Relaxed structures: CuFeCoGe2

In CuFeCoGe2, one Cu atom in 6 was replaced by Li, Ni or Au. All runs used one cell of 30 atoms, in which the atoms and the lattice relaxed.

CuFeCoGe2 (P2/c), relaxed in r2SCAN:
{"group": "P2/c", "cell": {"a": 3.872, "b": 6.607, "c": 4.903, "beta": 90.02}, "sites": [["Co", "2a", 0, 0, 0], ["Cu", "2b", 0.5, 0.5, 0], ["Fe", "2e", 0, 0.343, 0.25], ["Ge", "2e", 0, 0.302, 0.75], ["Ge", "2f", 0.5, 0.1247, 0.25]]}

CuFeCoGe2 (P2/c), relaxed in PBEsol:
{"group": "P2/c", "cell": {"a": 3.852, "b": 6.594, "c": 4.892, "beta": 90.01}, "sites": [["Co", "2a", 0, 0, 0], ["Cu", "2b", 0.5, 0.5, 0], ["Fe", "2e", 0, 0.3425, 0.25], ["Ge", "2e", 0, 0.3019, 0.75], ["Ge", "2f", 0.5, 0.1245, 0.25]]}

CuFeCoGe2 (P2/c), relaxed in HSE06:
{"group": "P2/c", "cell": {"a": 3.869, "b": 6.573, "c": 4.895, "beta": 90.11}, "sites": [["Co", "2a", 0, 0, 0], ["Cu", "2b", 0.5, 0.5, 0], ["Fe", "2e", 0, 0.3451, 0.25], ["Ge", "2e", 0, 0.2995, 0.75], ["Ge", "2f", 0.5, 0.1241, 0.25]]}

CuFeCoGe2 (P2/c), relaxed in HSEsol:
{"group": "P2/c", "cell": {"a": 3.827, "b": 6.521, "c": 4.848, "beta": 90.11}, "sites": [["Co", "2a", 0, 0, 0], ["Cu", "2b", 0.5, 0.5, 0], ["Fe", "2e", 0, 0.3448, 0.25], ["Ge", "2e", 0, 0.2998, 0.75], ["Ge", "2f", 0.5, 0.1245, 0.25]]}

Li substituting for Cu in CuFeCoGe2 (P2/c), 1 in 6, relaxed in r2SCAN:
30
Lattice="-4.9002 -3.88 -0.005 -0.0071 0.0004 -6.5914 4.9021 -7.7624 0.0057" pbc="T T T"
Co 2.447 -7.775 -6.585
Co -0.009 -3.89 -6.577
Ge -1.223 -9.7 -5.777
Ge -1.242 -5.822 -5.776
Ge -1.223 -1.94 -5.747
Ge 1.217 -7.734 -4.602
Ge -3.688 -3.899 -4.605
Ge 1.22 -3.89 -4.595
Fe -1.215 -7.763 -4.337
Fe 3.666 -7.748 -4.313
Fe -1.253 -3.892 -4.323
Cu 0.019 -9.695 -3.291
Cu -2.457 -5.841 -3.3
Cu -0.003 -5.821 -3.295
Cu 2.452 -5.801 -3.29
Li -2.454 -1.94 -3.298
Cu -0.024 -1.947 -3.3
Fe 1.248 -7.75 -2.268
Fe -3.671 -3.894 -2.278
Fe 1.21 -3.879 -2.254
Ge -1.225 -7.752 -1.995
Ge 3.683 -7.743 -1.985
Ge -1.222 -3.908 -1.989
Ge 1.218 -9.702 -0.844
Ge 1.237 -5.82 -0.815
Ge 1.218 -1.942 -0.814
Co 0.003 -7.752 -0.014
Co -2.452 -3.867 -0.006
Co 2.451 -3.881 0.003
Co 0 0 0

Li substituting for Cu in CuFeCoGe2 (P2/c), 1 in 6, relaxed in PBEsol:
30
Lattice="-4.888 -3.8615 -0.0064 -0.0088 0.0003 -6.5797 4.8882 -7.7233 0.007" pbc="T T T"
Co 2.437 -7.734 -6.574
Co -0.012 -3.866 -6.562
Ge -1.223 -9.652 -5.769
Ge -1.238 -5.794 -5.767
Ge -1.224 -1.93 -5.736
Ge 1.211 -7.696 -4.596
Ge -3.682 -3.88 -4.598
Ge 1.215 -3.87 -4.586
Fe -1.212 -7.725 -4.335
Fe 3.652 -7.707 -4.309
Fe -1.254 -3.875 -4.319
Cu 0.019 -9.647 -3.286
Cu -2.453 -5.814 -3.296
Cu -0.004 -5.792 -3.29
Cu 2.444 -5.77 -3.283
Li -2.448 -1.931 -3.293
Cu -0.028 -1.937 -3.293
Fe 1.246 -7.709 -2.261
Fe -3.66 -3.878 -2.27
Fe 1.204 -3.859 -2.244
Ge -1.224 -7.714 -1.993
Ge 3.673 -7.704 -1.981
Ge -1.22 -3.889 -1.983
Ge 1.216 -9.654 -0.843
Ge 1.23 -5.79 -0.812
Ge 1.214 -1.933 -0.81
Co 0.003 -7.718 -0.017
Co -2.446 -3.85 -0.005
Co 2.444 -3.862 0.004
Co 0 0 0

Li substituting for Cu in CuFeCoGe2 (P2/c), 1 in 6, relaxed in HSE06:
30
Lattice="-4.8871 -3.8694 -0.0053 -0.0069 -0.0002 -6.5629 4.8947 -7.7485 0.005" pbc="T T T"
Co -2.448 -3.863 -6.564
Co -0.007 -3.885 -6.549
Ge -1.22 -9.681 -5.76
Ge -1.235 -5.812 -5.752
Ge -1.223 -1.932 -5.729
Ge 1.218 -7.729 -4.599
Ge -3.676 -3.883 -4.6
Ge 1.22 -3.881 -4.593
Fe -1.206 -7.75 -4.304
Fe 3.651 -7.739 -4.28
Fe -1.246 -3.876 -4.287
Cu 0.034 -9.681 -3.282
Cu -2.452 -5.826 -3.29
Cu 0 -5.809 -3.282
Cu 2.452 -5.792 -3.273
Li -2.447 -1.935 -3.284
Cu -0.033 -1.937 -3.281
Fe 1.246 -7.742 -2.276
Fe -3.65 -3.879 -2.283
Fe 1.207 -3.868 -2.26
Ge -1.22 -7.737 -1.97
Ge 3.677 -7.735 -1.963
Ge -1.217 -3.889 -1.964
Ge 1.223 -9.686 -0.834
Ge 1.236 -5.806 -0.811
Ge 1.22 -1.937 -0.803
Co 2.449 -7.755 0.001
Co 0.007 -7.733 -0.014
Co 2.447 -3.874 0.002
Co 0 0 0

Ni substituting for Cu in CuFeCoGe2 (P2/c), 1 in 6, relaxed in r2SCAN:
30
Lattice="-4.9017 -3.8585 0.0152 0.02 0.0004 -6.6038 4.9048 -7.7211 -0.0145" pbc="T T T"
Co 0.024 -7.732 -6.585
Co -2.426 -3.841 -6.593
Ge -1.196 -5.794 -5.779
Ge 3.687 -5.791 -5.802
Ge -1.213 -1.923 -5.73
Ge 1.268 -7.816 -4.596
Ge 1.245 -3.86 -4.62
Ge -3.637 -3.764 -4.588
Fe 3.707 -7.699 -4.36
Fe -1.216 -7.726 -4.322
Fe -1.179 -3.873 -4.346
Cu 0.009 -9.657 -3.271
Cu -2.442 -5.769 -3.304
Cu 0.012 -5.79 -3.302
Cu 2.465 -5.81 -3.299
Ni -2.441 -1.929 -3.294
Cu 0.014 -1.922 -3.332
Fe 1.203 -7.706 -2.257
Fe 1.239 -3.853 -2.281
Fe -3.684 -3.88 -2.243
Ge 3.66 -7.815 -2.015
Ge -1.222 -7.719 -1.984
Ge -1.245 -3.763 -2.007
Ge 1.236 -9.656 -0.873
Ge -3.664 -5.788 -0.801
Ge 1.219 -5.785 -0.824
Co 2.449 -7.738 -0.01
Co 2.452 -3.861 -0.007
Co -0.001 -3.847 -0.018
Co 0 0 0

Ni substituting for Cu in CuFeCoGe2 (P2/c), 1 in 6, relaxed in PBEsol:
30
Lattice="-4.891 -3.8422 0.0175 0.0233 0.0002 -6.5895 4.8927 -7.6865 -0.0172" pbc="T T T"
Co 0.027 -7.695 -6.567
Co -2.419 -3.827 -6.579
Ge -1.192 -5.769 -5.767
Ge 3.683 -5.765 -5.792
Ge -1.206 -1.916 -5.723
Ge 1.267 -7.78 -4.585
Ge 1.245 -3.844 -4.613
Ge -3.625 -3.748 -4.577
Fe 3.705 -7.665 -4.355
Fe -1.213 -7.693 -4.315
Fe -1.173 -3.856 -4.342
Cu 0.008 -9.614 -3.259
Cu 0.013 -5.764 -3.295
Cu 2.46 -5.785 -3.294
Cu -2.435 -5.743 -3.295
Ni -2.434 -1.921 -3.286
Cu 0.017 -1.915 -3.33
Fe 1.238 -3.836 -2.274
Fe 1.198 -7.673 -2.247
Fe -3.68 -3.863 -2.234
Ge 3.65 -7.781 -2.012
Ge -1.22 -7.684 -1.977
Ge -1.242 -3.749 -2.004
Ge 1.231 -9.613 -0.866
Ge -3.658 -5.763 -0.797
Ge 1.217 -5.76 -0.822
Co 2.444 -7.702 -0.01
Co -0.002 -3.833 -0.022
Co 2.446 -3.843 -0.009
Co 0 0 0

Ni substituting for Cu in CuFeCoGe2 (P2/c), 1 in 6, relaxed in HSE06:
30
Lattice="-4.8882 -3.8502 0.0086 0.0098 0.0023 -6.5737 4.9018 -7.7177 -0.0046" pbc="T T T"
Co 0.025 -7.736 -6.561
Co -2.429 -3.838 -6.56
Ge -1.189 -5.796 -5.764
Ge 3.677 -5.782 -5.791
Ge -1.233 -1.914 -5.701
Ge 1.266 -7.819 -4.592
Ge 1.228 -3.858 -4.607
Ge -3.635 -3.748 -4.586
Fe -1.219 -7.722 -4.294
Fe 3.687 -7.692 -4.321
Fe -1.185 -3.862 -4.307
Cu 0.013 -9.651 -3.267
Cu -2.435 -5.756 -3.295
Cu 0.012 -5.783 -3.285
Cu 2.459 -5.81 -3.274
Ni -2.439 -1.924 -3.283
Cu 0.011 -1.915 -3.303
Fe 1.208 -7.703 -2.263
Fe 1.242 -3.844 -2.276
Fe -3.664 -3.873 -2.249
Ge 3.658 -7.817 -1.983
Ge -1.204 -7.708 -1.962
Ge -1.243 -3.746 -1.978
Ge 1.257 -9.651 -0.869
Ge -3.654 -5.784 -0.779
Ge 1.213 -5.77 -0.805
Co 2.452 -7.728 -0.01
Co 2.451 -3.859 -0.002
Co -0.002 -3.83 -0.009
Co 0 0 0

Au substituting for Cu in CuFeCoGe2 (P2/c), 1 in 6, relaxed in r2SCAN:
30
Lattice="-4.9378 -3.8971 0.0336 0.0474 -0.003 -6.6288 4.9423 -7.7999 -0.0389" pbc="T T T"
Co 0.046 -7.791 -6.602
Co 2.52 -7.788 -6.633
Ge -1.165 -1.957 -5.852
Ge -1.168 -9.737 -5.786
Ge -1.189 -5.858 -5.807
Ge 1.286 -3.913 -4.652
Ge 1.267 -7.72 -4.627
Ge -3.655 -3.976 -4.615
Fe 3.81 -7.765 -4.403
Fe -1.142 -3.937 -4.389
Fe -1.215 -7.795 -4.341
Cu 0.107 -1.98 -3.397
Cu 0.026 -5.85 -3.317
Cu 2.47 -5.858 -3.349
Cu -2.418 -5.842 -3.285
Au -2.445 -1.95 -3.298
Cu -0.055 -9.72 -3.237
Fe 1.267 -3.905 -2.294
Fe 1.194 -7.763 -2.245
Fe -3.758 -3.935 -2.231
Ge -1.234 -7.787 -1.982
Ge 3.707 -7.724 -2.019
Ge -1.216 -3.98 -2.007
Ge 1.217 -9.743 -0.782
Ge 1.241 -5.842 -0.827
Ge 1.22 -1.963 -0.848
Co -2.469 -3.912 -0.001
Co 0.006 -3.909 -0.032
Co 2.471 -3.9 -0.019
Co 0 0 0

Au substituting for Cu in CuFeCoGe2 (P2/c), 1 in 6, relaxed in PBEsol:
30
Lattice="-4.9283 -3.8763 0.0391 0.0546 -0.003 -6.6143 4.9308 -7.7557 -0.0443" pbc="T T T"
Co 0.051 -7.747 -6.587
Co 2.521 -7.749 -6.62
Ge -1.16 -9.684 -5.774
Ge -1.181 -5.825 -5.797
Ge -1.155 -1.946 -5.836
Ge 1.272 -7.675 -4.618
Ge -3.639 -3.956 -4.602
Ge 1.29 -3.891 -4.644
Fe 3.807 -7.724 -4.399
Fe -1.134 -3.913 -4.383
Fe -1.206 -7.75 -4.333
Cu 0.107 -1.969 -3.383
Cu -2.412 -5.811 -3.277
Cu 0.029 -5.817 -3.31
Cu 2.469 -5.824 -3.342
Au -2.437 -1.94 -3.288
Cu -0.05 -9.666 -3.237
Fe 1.263 -3.884 -2.286
Fe 1.191 -7.722 -2.237
Fe -3.749 -3.911 -2.221
Ge -1.233 -7.744 -1.975
Ge 3.696 -7.678 -2.017
Ge -1.215 -3.96 -2.002
Ge 1.213 -9.689 -0.784
Ge 1.239 -5.81 -0.823
Ge 1.217 -1.951 -0.845
Co -2.464 -3.886 0.001
Co 0.006 -3.888 -0.033
Co 2.465 -3.878 -0.022
Co 0 0 0

Au substituting for Cu in CuFeCoGe2 (P2/c), 1 in 6, relaxed in HSE06:
30
Lattice="-4.9248 -3.8928 0.0181 0.0236 0.0008 -6.5967 4.9321 -7.7949 -0.0166" pbc="T T T"
Co 0.026 -7.797 -6.585
Co 2.492 -7.773 -6.603
Ge -1.192 -9.721 -5.773
Ge -1.198 -5.856 -5.785
Ge -1.201 -1.948 -5.82
Ge 1.245 -7.737 -4.628
Ge -3.675 -3.947 -4.615
Ge 1.258 -3.905 -4.631
Fe 3.763 -7.755 -4.355
Fe -1.228 -7.785 -4.31
Fe -1.165 -3.938 -4.337
Cu 2.457 -5.854 -3.324
Cu -2.426 -5.833 -3.271
Cu 0.015 -5.843 -3.298
Cu 0.085 -1.97 -3.346
Au -2.451 -1.946 -3.289
Cu -0.054 -9.717 -3.25
Fe 1.196 -7.749 -2.258
Fe 1.259 -3.902 -2.285
Fe -3.732 -3.932 -2.24
Ge -1.227 -7.782 -1.964
Ge 3.706 -7.74 -1.98
Ge -1.214 -3.95 -1.967
Ge 1.231 -9.739 -0.775
Ge 1.229 -5.831 -0.81
Ge 1.223 -1.966 -0.822
Co -2.461 -3.914 0.008
Co 0.005 -3.89 -0.01
Co 2.466 -3.897 -0.008
Co 0 0 0

Au substituting for Cu in CuFeCoGe2 (P2/c), 1 in 6, relaxed in HSEsol:
30
Lattice="-4.8797 -3.8505 0.0192 0.0258 -0.0003 -6.5416 4.8883 -7.7119 -0.0196" pbc="T T T"
Co 0.028 -7.709 -6.528
Co 2.472 -7.694 -6.547
Ge -1.182 -1.929 -5.767
Ge -1.178 -9.62 -5.719
Ge -1.187 -5.792 -5.731
Ge 1.234 -7.651 -4.587
Ge -3.639 -3.907 -4.577
Ge 1.251 -3.865 -4.596
Fe -1.215 -7.704 -4.273
Fe 3.735 -7.67 -4.321
Fe -1.15 -3.896 -4.306
Cu 0.017 -5.781 -3.271
Cu 2.436 -5.792 -3.296
Cu 0.087 -1.951 -3.33
Au -2.427 -1.925 -3.261
Cu -0.053 -9.612 -3.212
Cu -2.402 -5.771 -3.246
Fe 1.25 -3.859 -2.269
Fe 1.185 -7.667 -2.236
Fe -3.701 -3.892 -2.221
Ge 3.673 -7.655 -1.965
Ge -1.2 -3.911 -1.955
Ge -1.216 -7.698 -1.947
Ge 1.217 -9.634 -0.775
Ge 1.222 -5.77 -0.811
Ge 1.212 -1.943 -0.823
Co -2.438 -3.869 0.005
Co 0.006 -3.854 -0.014
Co 2.444 -3.856 -0.01
Co 0 0 0
